Relaxed structures from a DFT study of the gas-phase abstraction SiH(CH3)3 + O → SiH(CH2)(CH3)2 + OH

They can include metastable forms and fragments. Learned potentials proposed many of the starting structures.

The reactants' complex (3 C, 10 H, 1 O and 1 Si atoms, triplet), relaxed in ωB97X-D3(BJ):
15
pbc="F F F"
C 0.292 -0.236 1.886
H -0.697 -0.6 2.209
H 0.515 0.682 2.452
H 1.039 -0.996 2.163
Si 0.298 0.084 0.041
H 1.67 0.577 -0.334
C -0.046 -1.496 -0.899
H 0.699 -2.272 -0.663
H -1.041 -1.892 -0.636
H -0.025 -1.321 -1.986
C -0.952 1.403 -0.398
H -1.969 1.079 -0.119
H -0.946 1.61 -1.48
H -0.742 2.346 0.132
O 1.904 1.032 -2.37
